Relaxed structures: Fm-3m ScN(100) on Fd-3m Si(110)

6 cells of ScN(100) on 3 of Si(110), with [011] along [1-1-2]; the film is strained by +4.4% and −1.5% in the plane and −0.5% along its normal. The learned potential PET-MAD placed the film on the substrate, for up to three pairs of terminations. DFT then relaxed up to 6 Å on each side of the interface, with the rest of the substrate held and the rest of the film rigid, and the same atoms of each slab alone.

The interface (6 H, 60 N, 60 Sc and 72 Si atoms), relaxed in r2SCAN+rVV10:
198
Lattice="3.8403 5.431 0 -7.6806 5.431 0 0 0 57.6" pbc="T T F"
H 0.008 2.223 6.661
H -5.749 4.58 6.661
H -1.909 4.58 6.661
H 1.932 4.58 6.661
H -3.832 7.654 6.661
H 0.008 7.654 6.661
Si 0.008 1.355 7.878
Si -5.753 5.451 7.877
Si -1.913 5.451 7.877
Si 1.927 5.451 7.877
Si -3.832 6.786 7.878
Si 0.008 6.786 7.878
Si -3.835 2.723 9.777
Si 0.006 2.723 9.777
Si -5.754 4.077 9.776
Si -1.914 4.077 9.776
Si 1.927 4.077 9.776
Si -3.835 8.154 9.777
Si 0.004 1.359 11.69
Si -5.758 5.435 11.691
Si -1.918 5.435 11.691
Si 1.922 5.435 11.691
Si -3.836 6.79 11.69
Si 0.004 6.79 11.69
Si -3.84 2.716 13.604
Si 0 2.716 13.604
Si -5.76 4.073 13.604
Si -1.92 4.073 13.604
Si 1.92 4.073 13.604
Si -3.84 8.146 13.604
Si 0 1.358 15.524
Si -5.76 5.431 15.524
Si -1.92 5.431 15.524
Si 1.92 5.431 15.524
Si -3.84 6.789 15.524
Si 0 6.789 15.524
Si -3.84 2.716 17.445
Si 0 2.716 17.445
Si -5.76 4.073 17.445
Si -1.92 4.073 17.445
Si 1.92 4.073 17.445
Si -3.84 8.146 17.445
Si 0 1.358 19.365
Si -5.76 5.431 19.365
Si -1.92 5.431 19.365
Si 1.92 5.431 19.365
Si -3.84 6.789 19.365
Si 0 6.789 19.365
Si -3.84 2.716 21.285
Si 0 2.716 21.285
Si -5.76 4.073 21.285
Si -1.92 4.073 21.285
Si 1.92 4.073 21.285
Si -3.84 8.146 21.285
Si 0 1.358 23.205
Si -5.76 5.431 23.205
Si -1.92 5.431 23.205
Si 1.92 5.431 23.205
Si -3.84 6.789 23.205
Si 0 6.789 23.205
Si -3.874 2.756 25.138
Si -1.887 4.032 25.138
Si 1.934 4.091 25.077
Si -3.857 8.127 25.078
Si 0.051 2.708 25.169
Si -1.973 9.509 25.168
Si 1.954 5.617 26.831
Si -3.878 6.599 26.829
Si -1.901 5.396 27.057
Si -0.024 6.819 27.056
Si 0.053 1.433 27.181
Si -5.817 5.352 27.182
Si 2.055 4.2 28.555
Si -3.979 8.012 28.556
Si 0.206 2.971 29.044
Si -2.132 9.244 29.043
Si -1.922 4.17 29.085
Si -0.005 8.044 29.085
N 0.011 7.39 30.75
N 0.554 2.813 30.834
N -1.939 4.822 30.75
N -2.482 9.399 30.834
Sc 0.442 5.222 30.938
Sc -2.371 6.99 30.937
Sc -4.805 8.821 31.002
Sc -1.616 2.319 31.099
Sc -4.153 4.462 31.099
N 2.572 5.72 31.139
Sc -6.725 6.106 31.087
N -4.501 6.492 31.139
N 0.295 5.178 33.092
N -2.224 7.034 33.092
N -1.621 2.518 33.172
Sc 0.623 2.94 33.234
N -4.148 4.263 33.172
Sc -1.899 4.747 33.219
Sc 2.555 5.605 33.239
N -6.725 6.106 33.184
Sc -4.484 6.606 33.239
Sc -0.029 7.464 33.22
N -4.805 8.821 33.181
Sc -2.552 9.271 33.234
Sc -1.61 2.471 35.427
N 0.632 2.939 35.376
Sc -4.159 4.309 35.427
N -1.922 4.761 35.368
Sc 0.318 5.203 35.436
N 2.545 5.659 35.423
Sc -6.725 6.105 35.432
N -4.474 6.552 35.423
Sc -2.247 7.008 35.436
N -0.007 7.45 35.368
Sc -4.805 8.821 35.439
N -2.561 9.272 35.376
N -1.605 2.485 37.63
Sc 0.636 2.937 37.63
N -4.165 4.295 37.63
Sc -1.925 4.748 37.63
N 0.316 5.2 37.63
Sc 2.556 5.653 37.63
N -6.725 6.105 37.63
Sc -4.485 6.558 37.63
N -2.245 7.011 37.63
Sc -0.004 7.463 37.63
N -4.805 8.821 37.63
Sc -2.565 9.274 37.63
Sc -1.605 2.485 39.871
N 0.636 2.937 39.871
Sc -4.165 4.295 39.871
N -1.925 4.748 39.871
Sc 0.316 5.2 39.871
N 2.556 5.653 39.871
Sc -6.725 6.105 39.871
N -4.485 6.558 39.871
Sc -2.245 7.011 39.871
N -0.004 7.463 39.871
Sc -4.805 8.821 39.871
N -2.565 9.274 39.871
N -1.605 2.485 42.113
Sc 0.636 2.937 42.113
N -4.165 4.295 42.113
Sc -1.925 4.748 42.113
N 0.316 5.2 42.113
Sc 2.556 5.653 42.113
N -6.725 6.105 42.113
Sc -4.485 6.558 42.113
N -2.245 7.011 42.113
Sc -0.004 7.463 42.113
N -4.805 8.821 42.113
Sc -2.565 9.274 42.113
Sc -1.605 2.485 44.354
N 0.636 2.937 44.354
Sc -4.165 4.295 44.354
N -1.925 4.748 44.354
Sc 0.316 5.2 44.354
N 2.556 5.653 44.354
Sc -6.725 6.105 44.354
N -4.485 6.558 44.354
Sc -2.245 7.011 44.354
N -0.004 7.463 44.354
Sc -4.805 8.821 44.354
N -2.565 9.274 44.354
N -1.605 2.485 46.596
Sc 0.636 2.937 46.596
N -4.165 4.295 46.596
Sc -1.925 4.748 46.596
N 0.316 5.2 46.596
Sc 2.556 5.653 46.596
N -6.725 6.105 46.596
Sc -4.485 6.558 46.596
N -2.245 7.011 46.596
Sc -0.004 7.463 46.596
N -4.805 8.821 46.596
Sc -2.565 9.274 46.596
Sc -1.602 2.485 48.803
N 0.635 2.938 48.819
Sc -4.162 4.296 48.803
N -1.925 4.748 48.819
Sc 0.318 5.201 48.803
N 2.555 5.653 48.819
Sc -6.722 6.106 48.803
N -4.486 6.559 48.819
Sc -2.242 7.011 48.803
N -0.005 7.464 48.819
Sc -4.802 8.821 48.803
N -2.565 9.274 48.819
N -1.604 2.486 50.984
Sc 0.637 2.936 50.954
N -4.164 4.296 50.984
Sc -1.924 4.747 50.954
N 0.316 5.201 50.984
Sc 2.557 5.652 50.954
N -6.724 6.106 50.984
Sc -4.484 6.557 50.954
N -2.244 7.012 50.984
Sc -0.003 7.462 50.954
N -4.804 8.822 50.984
Sc -2.564 9.273 50.954

The strained slab of Fm-3m ScN(100) alone (60 N and 60 Sc atoms), relaxed in r2SCAN+rVV10:
120
Lattice="3.8403 5.431 0 -7.6806 5.431 0 0 0 33.6" pbc="T T F"
Sc -1.606 2.48 6.816
N 0.633 2.935 6.807
Sc -4.167 4.29 6.816
N -1.927 4.745 6.807
Sc 0.314 5.196 6.816
N 2.554 5.65 6.807
Sc -6.727 6.101 6.816
N -4.487 6.555 6.807
Sc -2.246 7.006 6.816
N -0.007 7.46 6.807
Sc -4.807 8.816 6.816
N -2.567 9.271 6.807
N -1.607 2.481 8.966
Sc 0.634 2.933 8.973
N -4.167 4.292 8.966
Sc -1.926 4.743 8.973
N 0.314 5.197 8.966
Sc 2.554 5.649 8.973
N -6.727 6.102 8.966
Sc -4.487 6.554 8.973
N -2.247 7.007 8.966
Sc -0.006 7.459 8.973
N -4.807 8.817 8.966
Sc -2.566 9.269 8.973
Sc -1.606 2.48 11.201
N 0.634 2.934 11.201
Sc -4.167 4.291 11.201
N -1.926 4.744 11.201
Sc 0.314 5.196 11.201
N 2.554 5.649 11.201
Sc -6.727 6.101 11.201
N -4.487 6.555 11.201
Sc -2.247 7.006 11.201
N -0.006 7.46 11.201
Sc -4.807 8.816 11.201
N -2.567 9.27 11.201
N -1.606 2.481 13.419
Sc 0.634 2.933 13.419
N -4.167 4.291 13.419
Sc -1.926 4.744 13.419
N 0.314 5.197 13.419
Sc 2.554 5.649 13.419
N -6.727 6.102 13.419
Sc -4.487 6.554 13.419
N -2.246 7.007 13.419
Sc -0.006 7.459 13.419
N -4.807 8.817 13.419
Sc -2.567 9.27 13.419
Sc -1.606 2.481 15.66
N 0.634 2.933 15.66
Sc -4.167 4.291 15.66
N -1.926 4.744 15.66
Sc 0.314 5.197 15.66
N 2.554 5.649 15.66
Sc -6.727 6.102 15.66
N -4.487 6.554 15.66
Sc -2.246 7.007 15.66
N -0.006 7.459 15.66
Sc -4.807 8.817 15.66
N -2.567 9.27 15.66
N -1.606 2.481 17.902
Sc 0.634 2.933 17.902
N -4.167 4.291 17.902
Sc -1.926 4.744 17.902
N 0.314 5.197 17.902
Sc 2.554 5.649 17.902
N -6.727 6.102 17.902
Sc -4.487 6.554 17.902
N -2.246 7.007 17.902
Sc -0.006 7.459 17.902
N -4.807 8.817 17.902
Sc -2.567 9.27 17.902
Sc -1.606 2.481 20.143
N 0.634 2.933 20.143
Sc -4.167 4.291 20.143
N -1.926 4.744 20.143
Sc 0.314 5.197 20.143
N 2.554 5.649 20.143
Sc -6.727 6.102 20.143
N -4.487 6.554 20.143
Sc -2.246 7.007 20.143
N -0.006 7.459 20.143
Sc -4.807 8.817 20.143
N -2.567 9.27 20.143
N -1.606 2.481 22.385
Sc 0.634 2.933 22.385
N -4.167 4.291 22.385
Sc -1.926 4.744 22.385
N 0.314 5.197 22.385
Sc 2.554 5.649 22.385
N -6.727 6.102 22.385
Sc -4.487 6.554 22.385
N -2.246 7.007 22.385
Sc -0.006 7.459 22.385
N -4.807 8.817 22.385
Sc -2.567 9.27 22.385
Sc -1.604 2.481 24.592
N 0.633 2.934 24.608
Sc -4.164 4.292 24.592
N -1.927 4.744 24.608
Sc 0.316 5.197 24.592
N 2.553 5.65 24.608
Sc -6.724 6.102 24.592
N -4.488 6.555 24.608
Sc -2.244 7.007 24.592
N -0.007 7.46 24.608
Sc -4.804 8.818 24.592
N -2.567 9.27 24.608
Sc 0.635 2.932 26.743
Sc -1.925 4.743 26.743
Sc 2.555 5.648 26.743
Sc -4.486 6.553 26.743
Sc -0.005 7.458 26.743
Sc -2.566 9.269 26.743
N -1.606 2.482 26.773
N -4.166 4.292 26.773
N 0.314 5.197 26.773
N -6.726 6.102 26.773
N -2.246 7.008 26.773
N -4.806 8.818 26.773
